Relaxed structures: amorphous Al0.9Sn0.1O1.13N0.28 on GaN

The learned potential PET-MAD made the insulator by melting and quenching. DFT then relaxed each cell, the stacks only partly.

A cell of the glass alone (Al47N15O58Sn5), relaxed in r2SCAN:
125
Lattice="11.4279 -0.0825 -0.0801 -0.0825 11.3772 -0.0896 -0.0801 -0.0896 11.3743" pbc="T T T"
Al 8.284 7.199 -0.003
O 2.476 9.856 0.045
O 3.568 5.914 0.148
O 10.889 8.144 0.145
Al 5.371 5.892 0.636
N 10.451 2.144 0.7
O 4.265 2.952 0.726
O 1.652 3.453 0.885
Al 2.816 1.972 0.981
Al 2.127 5.147 1.019
O 0.685 6.219 0.961
Sn 6.458 8.819 0.992
Al 7.22 0.51 1.336
Sn 9.64 4.075 1.327
N 0.102 10.848 1.276
Al 1.897 10.443 1.603
O 8.186 7.459 1.739
O 5.035 7.516 1.77
Al 0.303 7.814 1.825
O 8.867 0.114 1.943
Al 10.536 0.718 1.924
O 6.512 1.9 1.972
O 5.798 4.954 2.089
N 2.704 0.669 2.214
Al 5.377 3.185 2.227
N 1.841 8.721 2.438
N 6.531 10.353 2.418
O 2.932 5.369 2.541
Sn 3.368 7.299 2.817
O 3.93 2.936 3.326
Al 8.852 7.427 3.295
Al 8.182 10.648 3.307
N 10.781 7.346 3.391
O 10.784 0.927 3.725
Al 3.622 1.119 3.742
Al 6.231 5.236 3.845
O 9.075 9.234 3.839
O 6.584 3.525 3.955
O 3.662 10.417 3.981
Al 5.395 10.497 3.998
Al 3.188 4.367 4.126
O 7.715 6.312 4.2
O 5.363 0.892 4.294
Al 2.347 9.291 4.251
Al -0.051 5.886 4.434
O 8.215 0.746 4.498
O 9.973 4.82 4.488
O 1.421 4.889 4.453
Al 10.737 8.907 4.479
Al 0.875 0.545 4.635
Al 6.746 1.935 4.561
O 4.605 5.489 4.581
N 3.067 7.704 4.72
N 0.807 10.11 4.905
O 2.38 1.333 4.983
N 6.343 9.811 5.443
Al 9.914 1.252 5.451
Al 8.737 5.455 5.482
O 2.949 3.689 5.88
Al 4.052 6.799 5.944
O 0.229 1.323 6.119
O 0.391 6.398 6.11
O 10.497 8.792 6.247
O 7.529 4.523 6.326
Al 1.574 5.068 6.279
O 6.906 1.818 6.385
Al 1.796 2.31 6.446
O 5.845 6.79 6.401
Sn 7.236 11.223 6.501
O 9.51 2.559 6.57
O 9.335 -0.061 6.69
Al 5.944 8.533 6.748
O 9.268 6.464 6.832
Al 0.487 9.875 6.767
O 4.19 8.485 6.951
O 3.035 5.825 7.093
Al 10.903 7.31 7.129
Al 7.949 3.069 7.261
N 0.801 3.76 7.397
Al 6.409 5.456 7.35
Al 3.695 3.918 7.546
O 1.293 8.561 7.58
O 3.024 1.994 7.717
O 5.36 4.174 7.69
Al 10.578 3.061 8.059
O 6.999 8.675 8.069
Al 2.941 8.817 8.06
O 0.237 11.007 8.117
Al 10.047 -0.052 8.318
O 9.266 4.174 8.416
O 6.886 11.225 8.527
Al 9.128 5.927 8.58
O 7.355 5.708 8.846
O 10.567 7.024 8.847
O 7.262 2.688 8.912
N 3.073 10.506 8.951
Al 3.297 1.026 9.135
O 9.859 1.518 9.091
Al 1.361 4.273 9.084
O 9.318 10.009 9.146
Al 7.541 9.644 9.343
N 3.181 4.268 9.353
O 3.406 7.857 9.547
Al 6.518 1.244 9.571
O 4.839 1.708 9.76
O 1.232 5.933 9.831
Al 3.02 6.131 9.818
O 0.026 3.475 9.871
Al 7.308 4.226 9.883
Sn 1.219 10.817 10.025
Al 4.422 3.392 10.418
Al 3.772 9.443 10.399
Al 11.153 6.552 10.541
N 2.01 1.354 10.588
Al 9.087 1.87 10.695
O 5.781 4.439 10.749
O 9.359 5.976 10.666
Al 9.819 9.423 10.823
O 7.575 0.842 10.982
N 8.048 8.956 11.016
O 5.362 9.76 10.961
O 8.388 3.476 11.077
N 10.987 10.763 11.147
Al 0.513 2.413 11.153
O 6.452 6.877 11.25

A cell of the glass alone (Al47N15O58Sn5), relaxed in r2SCAN:
125
Lattice="11.1518 0.2422 -0.1832 0.2422 11.5504 -0.0824 -0.1832 -0.0824 11.5287" pbc="T T T"
O 1.737 8.272 -0.075
O 2.686 10.691 0.023
O 8.411 10.656 0.041
Al 7.1 9.502 0.12
Al 0.923 9.909 0.076
Al 9.42 7.839 0.22
N 3.787 1.501 0.347
Al 3.883 3.269 0.348
O 10.486 9.175 0.314
Al 5.46 5.72 0.414
O 1.816 5.827 0.383
O 7.587 1.94 0.489
Al 4.253 10.049 0.623
Al 2.92 7.342 0.94
O 8.329 4.487 1.007
Al 10.065 3.865 1.069
N 5.469 3.958 1.101
O 11.318 11.242 1.155
Al 9.673 10.478 1.379
O 4.153 8.523 1.53
O 2.668 3.837 1.623
O 6.328 6.616 1.722
O 9.139 7.131 1.781
O 11.001 5.176 1.895
Al 7.895 5.9 1.942
O 6.924 9.29 1.86
Al 3.5 0.918 1.989
N 10.125 2.341 2.007
Al 1.594 5.199 2.044
Al 8.39 1.787 2.119
O 4.479 10.943 2.225
O 8.523 11.619 2.349
O 1.833 1.281 2.549
O 2.238 6.792 2.545
Al 0.135 0.78 2.578
Al 5.687 8.14 2.554
Al 2.331 2.868 3.033
Al 10.161 6.32 2.982
O 9.512 9.558 2.985
Sn 5.698 3.456 3.067
O 4.025 2.186 3.34
Al 7.766 10.193 3.34
N 7.441 2.546 3.543
O 8.613 5.524 3.529
O 4.657 7.178 3.647
O 1.676 4.084 4.005
Al 2.898 7.365 4.051
O 0.351 11.409 4.079
N 6.173 9.257 4.23
Sn 4.428 10.266 4.239
O 0.089 6.54 4.363
Al 10.114 10.545 4.363
O 2.71 9.1 4.461
N 5.924 4.64 4.772
Sn 8.093 4.082 4.863
N 8.384 10.996 5.004
N 3.069 0.146 5.089
Al 4.966 6.172 5.051
Al 4.052 1.662 5.206
O 3.195 6 5.174
Al 1.623 10.544 5.175
Al 7.54 1.241 5.365
O 9.124 2.215 5.407
O 5.766 1.797 5.474
O 0.141 9.426 5.528
Al 2.402 4.457 5.58
Al 10.979 6.083 5.717
O 3.693 3.29 5.839
O 9.9 4.658 5.781
Al 6.484 8.519 6.004
O 7.834 7.442 6.109
O 5.127 7.392 6.332
Al 5.481 3.562 6.515
O 1.232 2.372 6.685
Sn 10.444 2.859 6.683
O 1.298 5.237 6.686
O 7.381 3.792 6.78
Al 10.876 9.03 6.946
Al 8.136 10.742 6.917
O 1.672 10.948 6.949
N 10.576 7.22 7.048
O 7.526 0.942 7.183
O 6.616 9.802 7.203
Al 8.854 6.918 7.361
O 5.217 5.044 7.75
N 9.637 10.117 7.731
Al 1.455 0.998 7.772
O 1.347 8.389 7.924
O 5.091 2.531 7.987
Al 1.316 6.545 7.99
Al 4.779 6.805 7.999
O 10.89 1.294 8.177
Al 8.011 4.054 8.426
O 4.135 9.468 8.421
Al 6.42 1.443 8.51
O 9.826 3.569 8.473
O 3.136 6.473 8.619
Sn 2.312 9.97 8.651
N 8.509 5.837 8.792
Al 10.339 11.322 8.841
O 6.026 7.706 8.9
Al 5.779 9.886 8.937
O 2.489 0.447 9.1
Al 5.308 3.949 9.221
N 6.648 11.478 9.434
N 7.029 2.962 9.549
N 0.866 5.635 9.505
Al 10.208 5.239 9.631
Al 7.11 6.645 9.802
Al 10.437 2.296 9.916
O 0.59 10.29 9.851
O 9.275 0.896 10.065
Al 2.721 5.483 10.115
O 3.678 3.958 10.23
N 6.252 5.21 10.514
Al 7.616 0.54 10.759
O 0.801 1.681 10.816
O 10.105 3.843 10.832
Al 2.257 0.782 10.853
O 10.094 6.579 10.877
Al 0.605 6.761 10.935
O 7.666 7.916 10.996
O 5.336 9.67 10.971
Al 6.975 3.545 11.372
O 3.837 6.413 11.361

A cell of the glass alone (Al47N15O58Sn5), relaxed in r2SCAN:
125
Lattice="11.446 -0.0458 0.1295 -0.0458 12.0968 -0.1021 0.1295 -0.1021 11.554" pbc="T T T"
Sn 1.031 0.893 0.032
Al 3.081 6.461 -0.015
O 4.395 2.424 0.212
O 1.481 2.783 0.272
O 3.746 4.823 0.279
O 4.567 7.462 0.425
Al 3.171 10.568 0.43
O 7.304 7.558 0.555
Al 8.941 6.931 0.663
Al 2.989 3.357 0.816
O 4.952 10.502 0.806
Al 7.889 4.064 0.903
Al 0.423 6.903 0.962
O 6.308 4.784 1.362
Al 0.386 10.268 1.416
O 2.139 6.654 1.613
O 0.077 8.575 1.581
Sn 5.697 6.634 1.824
O 2.145 10.496 1.855
O 0.047 5.281 1.963
N 7.151 0.626 2.053
O 1.227 0.784 2.168
O 8.878 3.582 2.28
O 9.413 7.193 2.304
O 2.415 3.665 2.505
Sn 5.727 11.353 2.451
Al 1.727 5.315 2.674
O 10.566 10.521 2.903
Al 1.397 2.317 3.071
Al 10.357 4.211 3.069
O 4.297 6.12 3.07
Al 10.232 8.677 3.075
Al 2.34 11.834 3.234
O 6.899 6.899 3.47
O 6.009 9.621 3.45
Sn 6.94 2.477 3.619
N 4.189 11.573 3.749
Al 8.637 6.635 3.815
O 11.379 2.91 3.949
Al 3.279 6.965 4.111
O 0.098 8.279 4.093
O 3.188 8.737 4.155
O 2.267 1.363 4.295
O 1.241 10.888 4.338
N 9.862 5.396 4.4
N 1.601 6.084 4.355
Al 6.968 8.479 4.421
N 8.81 8.382 4.463
Al 10.938 11.225 4.523
Al 1.517 9.169 4.643
Al 4.581 9.766 4.713
Al 11.296 6.544 4.916
O 6.456 0.83 5.191
O 8.19 2.902 5.416
Al 4.814 0.193 5.549
O 10.739 0.611 5.61
O 2.783 3.788 5.576
Al 2.688 2.14 5.819
O 3.786 6.474 5.762
O 10.087 10.327 5.803
Al 11.338 2.29 5.884
Al 9.198 4.389 5.928
Al 2.363 5.376 5.885
N 5.809 8.709 5.855
Al 9.515 8.671 6.125
O 3.942 10.793 6.11
O 1.664 8.941 6.372
O 4.177 1.534 6.472
Al 7.483 1.622 6.456
O 8.231 5.684 6.511
O 10.772 7.397 6.468
N 10.694 3.725 6.717
Al 4.805 7.462 6.71
O 1.322 1.836 6.883
Al 9.955 11.705 6.967
O 8.511 0.453 7.262
Al 0.809 7.684 7.332
O 8.16 8.483 7.308
Al 2.854 9.975 7.287
N 1.482 5.916 7.402
Al 6.564 9.302 7.634
Al 7.758 6.766 7.694
O 6.403 10.969 7.711
O 5.949 6.575 7.768
O 3.871 8.581 7.791
Al 0.147 4.608 7.892
N 6.538 1.93 8.046
Al 4.749 2.386 8.008
N 4.162 4.172 8.059
O 10.558 10.947 8.349
O 2.042 10.839 8.472
Al 7.087 0.203 8.668
Al 1.671 1.99 8.702
Al 2.591 5.157 8.723
O 1.435 3.767 8.883
O 8.631 3.899 8.908
O 0.494 8.282 8.89
Al 5.175 5.491 8.987
O 3.461 1.61 9.065
O 10.756 5.565 9.246
Al 0.509 11.232 9.168
Al 7.704 2.59 9.407
O 4.945 3.699 9.439
O 8.226 6.745 9.408
Al 4.141 8.183 9.5
N 3.659 6.416 9.605
N 6.036 8.743 9.552
N 0.627 0.92 9.693
Al 9.118 5.243 9.802
O 8.24 0.874 9.922
Al 0.11 6.993 9.918
N 5.761 -0.047 10.314
O 6.191 5.588 10.422
Al 6.794 7.276 10.46
O 3.667 9.57 10.512
Al 5.429 10.223 10.538
Al 4.197 0.998 10.567
O 1.429 6.45 10.946
N 7.14 2.929 11.187
Al 5.53 4.031 11.337
O 10.543 7.19 11.433
O 0.44 10.915 11.385
O 3.094 0.024 11.53
Sn 7.069 0.937 11.62
O 8.944 5.166 11.584

A cell of the glass alone (Al47N15O58Sn5), relaxed in r2SCAN:
125
Lattice="11.3086 -0.1156 -0.0956 -0.1156 11.8006 0.0023 -0.0956 0.0023 11.101" pbc="T T T"
O 11.272 0.396 -0.005
Al 10.648 3.936 0.11
O 8.966 7.619 0.071
Al 4.418 8.676 0.118
O 4.842 3.614 0.2
O 4.261 10.475 0.164
Al 10.209 6.441 0.341
O 9.561 2.505 0.513
O 0.57 7.119 0.59
Al 6.218 2.587 0.696
N 6.127 8.037 0.662
Al 9.563 9.245 0.657
Al 5.688 11.283 0.743
O 5.146 1.171 0.785
N 9.596 5.096 1.438
Al 2.285 7.344 1.379
O 1.984 0.264 1.53
O 11.068 9.785 1.45
Al 3.319 1.511 1.599
O 0.453 3.495 1.603
Al 4.213 4.508 1.56
O 2.755 5.563 1.551
O 8.359 9.886 1.64
Al 7.537 4.935 1.652
Al 0.157 11.616 1.794
O 3.861 8.219 1.857
O 7.141 3.188 2.016
O 5.604 5.489 2.022
Al 10.336 2.458 2.068
Al 6.945 9.06 2.065
Al 1.825 4.279 2.414
Al 5.178 7.17 2.409
O 5.865 10.511 2.357
O 10.479 0.758 2.619
N 3.298 3.156 2.608
O 1.621 8.134 2.866
Al 0.138 9.003 3.046
O 4.181 0.738 3.088
Sn 10.296 5.723 3.246
N 10.037 7.734 3.205
O 6.643 7.791 3.317
O 7.81 5.178 3.431
O 9.506 2.886 3.536
O 1.011 5.228 3.622
Al 4.875 11.086 3.732
Al 7.674 3.267 3.892
O 0.604 10.642 3.91
Al 9.421 1.117 4.037
O 4.17 7.071 3.963
Al 2.969 8.37 4
Al 4.01 2.221 4.108
O 7.729 1.402 4.247
O 3.397 10.131 4.165
Al 6.987 6.448 4.487
Al 2.178 11.274 4.797
Al 9.404 8.118 4.919
N 5.487 2.739 5.029
O 10.504 5.002 5.098
O 2.839 1.224 5.221
O 5.647 11.462 5.222
N 8.817 9.878 5.278
Al 1.076 4.858 5.403
O 5.683 5.662 5.4
O 10.366 0.725 5.453
Al 6.445 1.218 5.459
O 7.807 3.902 5.643
Al 3.917 6.276 5.55
N 8.357 6.78 5.635
O 2.384 7.769 5.553
O 0.959 3.101 5.717
O 2.924 4.775 5.673
O 11.054 8.352 5.691
Sn 10.718 10.44 5.7
Al 9.062 5.085 6.04
Al 6.052 4.087 6.176
O 1.469 10.792 6.321
Al 11.085 1.995 6.422
Al 2.291 2.256 6.595
Al 1.035 7.612 6.709
O 6.516 8.41 6.739
Al 7.781 9.65 6.797
O 1.051 5.81 6.934
O 7.175 1.54 7.087
O 9.924 3.057 7.131
N 3.867 6.521 7.411
O 1.024 1.292 7.468
Al 8.152 7.066 7.505
Al 2.702 5.108 7.692
O 9.274 5.631 7.708
O 10.74 10.648 7.75
O 8.954 8.587 7.813
Al 8.578 2.224 7.932
O 6.034 4.281 7.913
O 2.77 3.234 7.963
Sn 5.189 7.763 8.045
Al 1.107 11.388 7.972
O 7.339 10.653 8.179
N 0.575 8.155 8.454
Al 10.445 9.112 8.6
Al 10.062 4.318 8.665
Sn 6.533 0.6 8.813
O 6.946 7.009 8.931
N 4.579 0.59 8.988
N 8.88 0.88 9.129
O 8.456 3.599 9.052
O 4.543 9.171 9.269
Al 6.849 4.162 9.424
N 2.15 5.113 9.487
Al 3.701 10.786 9.531
N 1.926 11.08 9.502
N 11.182 3.02 9.638
Al 1.738 3.342 9.631
Al 8.384 10.969 9.617
Sn 1.366 6.881 9.743
O 6.351 2.466 10.019
Al 4.315 2.042 10.14
O 10.389 5.387 10.09
O 9.635 9.845 10.086
Al 10.147 1.573 10.244
Al 7.173 7.078 10.704
O 6.932 11.343 10.682
Al 1.627 0.475 10.777
N 2.593 2.061 10.78
O 2.804 7.793 10.827
O 7.145 5.25 10.933

A cell of the glass alone (Al47N15O58Sn5), relaxed in r2SCAN:
125
Lattice="11.3273 -0.1479 -0.1548 -0.1479 11.2049 -0.041 -0.1548 -0.041 11.3904" pbc="T T T"
Al 7.867 1.477 -0.081
O 5.144 8.717 0.035
Al 5.111 2.563 0.267
O 8.143 8.322 0.448
O 6.873 2.964 0.485
Al 10.196 3.216 0.52
O 2.687 8.768 0.569
N 6.78 0.181 0.734
N 5.205 0.747 0.66
N 6.915 5.86 0.715
Al 0.303 6.021 0.692
Al 9.926 8.562 0.762
O 9.885 10.379 0.95
Al 3.214 7.149 0.984
Al 8.732 5.624 1.097
O 10.132 6.732 1.099
Al 1.468 9.894 1.112
O 2.012 2.355 1.336
Sn 6.367 7.785 1.258
N 9.125 1.978 1.351
O 1.906 6.107 1.526
N 4.453 3.719 1.619
Al 2.614 4.222 1.643
O 0.015 4.412 1.647
Al 5.574 5.153 1.794
O 0.222 8.771 1.779
O 4.626 6.689 1.979
Al 9.451 0.328 2.125
Al 7.759 3.085 2.085
Al 5.74 0.441 2.37
N 2.073 10.797 2.546
Al 2.61 1.32 2.632
N 8.799 4.6 2.691
O 7.285 7.85 3.001
O 6.77 1.89 3.123
N 5.336 9.968 3.092
O 4.31 1.423 3.173
O 6.417 4.311 3.182
O 8.005 10.889 3.169
Al 5.124 3.008 3.348
O 10.689 0.463 3.4
Al 0.415 8.234 3.425
O 2.527 4.509 3.483
Sn 10.687 4.639 3.483
Al 7.006 9.453 3.615
O 2.218 8.222 3.661
Sn 3.436 9.877 3.659
O 1.882 2.009 4.096
N 0.245 6.547 4.228
Al 7.888 4.634 4.413
O 10.501 8.724 4.422
Sn 2.298 6.28 4.516
Al 7.822 1.305 4.561
Al 0.277 1.623 4.71
O 10.961 3.096 4.732
Al 10.259 10.462 4.685
O 4.51 3.464 5.032
O 8.287 2.959 5.147
Al 2.668 3.281 5.064
O 9.537 5.14 5.259
O 7.243 9.052 5.31
O 9.021 0.166 5.442
O 6.511 0.636 5.515
O 6.674 5.544 5.452
O 3.388 10.918 5.514
Al 10.358 7.053 5.567
O 3.507 7.216 5.739
O 1.956 4.714 5.862
Al 7.02 7.309 5.875
N 0.317 0.2 5.982
Al 9.804 3.557 6.343
Al 5.519 4.38 6.293
O 8.671 7.202 6.336
Al 7.423 10.546 6.282
Al 5.039 0.226 6.396
Al 2.084 0.351 6.45
O 2.213 2.185 6.629
O 5.905 7.485 7.195
O 5.84 10.207 7.156
Al 10.319 0.479 7.309
O 4.306 5.194 7.308
N 10.991 7.131 7.269
N 10.681 2.285 7.4
O 6.314 3.355 7.399
Al 2.567 4.95 7.432
Al 4.107 7.022 7.398
O 8.48 10.948 7.656
O 4.615 1.208 7.774
Al 9.358 6.511 7.844
O 9.584 4.708 8.001
O 2.22 11.01 8.037
Al 1.113 2.523 8.076
O 2.357 6.453 8.281
Al 5.745 8.905 8.289
Al 5.703 2.353 8.634
O 1.765 4.066 8.662
O 4.181 8.256 8.683
O 10.847 10.852 8.73
Al 0.784 7.305 8.779
Al 7.798 -0.041 9.185
Al 3.523 0.832 9.169
O 8.242 6.883 9.202
Al 1.115 10.429 9.295
O 1.581 8.74 9.442
O 6.907 1.436 9.546
O 1.901 1.653 9.58
Al 10.399 4.444 9.603
N 6.805 9.6 9.605
O 4.456 2.418 9.941
Al 2.133 5.432 9.998
O 3.84 10.502 9.981
Sn 7.168 4.993 10.051
Al 8.143 8.413 10.078
N 0.331 5.995 10.202
Al 3.288 8.581 10.212
O 9.857 8.868 10.33
O 8.988 0.496 10.367
O 11.121 2.912 10.504
Al 10.233 10.632 10.526
O 3.237 6.683 10.675
Al 1.488 2.622 10.999
N 9.079 4.502 10.986
Al 5.38 10.355 10.951
O 0.707 10.747 11.08
O 2.3 4.166 11.206

A cell of the glass alone (Al47N15O58Sn5), relaxed in r2SCAN:
125
Lattice="11.466 0.3507 -0.3133 0.3507 11.7469 -0.2476 -0.3133 -0.2476 10.8959" pbc="T T T"
O 10.757 9.665 -0.246
O 1.958 5.251 -0.115
O 9.394 0.633 -0.034
Al 6.387 7.062 0.022
N 6.906 8.775 0.119
O 3.094 0.871 0.325
Al 4.582 1.933 0.29
O 8.513 3.726 0.328
O 3.657 3.523 0.406
Al 10.182 8.125 0.539
Al 1.075 9.179 0.623
N 1.513 11.021 0.808
O 0.416 7.283 0.946
N 4.829 6.831 0.956
Al 11.172 3.53 1.09
O 7.399 5.958 1.152
Sn 4.241 8.72 1.247
O 7.988 11.185 1.406
O 10.692 1.948 1.636
Al 2.628 4.467 1.587
Al 7.773 9.409 1.591
Al 3.178 11.636 1.645
Al 9.122 0.675 1.782
O 1.369 3.222 1.901
O 2.282 8.613 1.886
N 9.264 8.584 1.898
O 5.137 1.537 2
Al 7.765 3.676 1.956
O 6.013 4.032 2.133
Al 5.825 5.807 2.111
O 10.462 4.715 2.186
N 4.49 10.496 2.153
Al 0.309 0.255 2.401
Al 6.539 0.546 2.481
N 7.877 1.881 2.489
O 2.424 5.812 2.623
O 10.694 11.647 2.65
Al 1.616 7.298 2.921
O 6.713 9.195 2.984
Al 5.142 2.924 3.2
O 3.494 3.386 3.243
N 1.882 0.705 3.373
Al 1.974 2.563 3.481
O 11.564 8.139 3.493
Al 9.767 8.387 3.535
O 8.26 4.247 3.677
N 5.898 6.268 3.845
Al 5.293 10.237 3.79
O 6.614 11.527 3.816
Sn 10.556 4.249 4.081
Al 6.735 7.956 4.178
Al 8.068 2.355 4.287
N 8.486 7.286 4.376
O 9.548 9.991 4.433
Al 10.868 11.147 4.359
O 9.896 2.462 4.523
Al 7.496 5.641 4.464
O 2.478 7.598 4.581
O 1.083 10.183 4.563
O 6.174 2.646 4.669
Al 4.185 6.866 4.736
O 0.929 3.118 4.82
N 5.109 8.52 4.837
Al 8.017 10.948 4.813
Al 2.308 11.457 4.774
N 4.113 11.019 5.244
O 8.308 0.805 5.275
Al 1.035 8.418 5.301
O 10.342 5.343 5.756
O 11.216 7.602 5.943
O 4.093 5.727 5.995
Al 9.202 6.879 5.97
O 7.367 9.898 5.984
O 10.606 0.233 6.204
Al 9.721 1.784 6.178
O 7.805 5.643 6.202
Al 6.392 2.39 6.44
O 3.217 2.863 6.38
O 8.19 2.885 6.403
Sn 4.59 9.387 6.519
N 1.647 0.698 6.657
Al 1.304 2.663 6.658
Sn 3.682 0.914 6.851
Al 3.291 4.573 6.89
O 0.831 9.259 6.905
O 1.509 4.593 6.959
O 10.96 2.811 7.079
Al 0.229 5.719 7.073
Al 7.874 4.361 7.346
N 5.59 1.061 7.39
O 6.186 3.828 7.54
N 9.042 7.922 7.525
Al 10.94 8.682 7.465
Al 7.753 9.279 7.547
O 3.349 8.327 7.568
Al 0.652 10.987 7.606
O 5.961 9.209 8.004
O 10.663 10.334 8.198
N 11.342 6.792 8.441
O 3.732 4.565 8.666
O 8.758 4.935 8.73
Al 9.528 6.592 8.742
O 2.146 10.605 8.754
O 1.643 2.746 8.893
O 7.884 1.825 8.958
Al 2.754 8.993 9.033
O 8.013 10.291 9.01
Al 6.227 1.298 9.088
Al 0.005 2.223 9.068
Al 5.396 4.18 9.07
O 0.059 0.51 9.324
Al 9.652 10.637 9.618
O 6.367 5.512 9.698
Al 2.567 3.879 9.813
O 5.344 2.623 9.947
Sn 6.004 9.99 9.871
O 1.633 8.12 10.083
O 10.521 3.044 10.197
O 4.024 9.325 10.231
O 5.406 0.208 10.271
Al 8.943 2.088 10.275
Al 0.871 6.495 10.313
Al 1.367 -0.133 10.376
O 9.083 6.634 10.437
Al 8.019 5.153 10.515
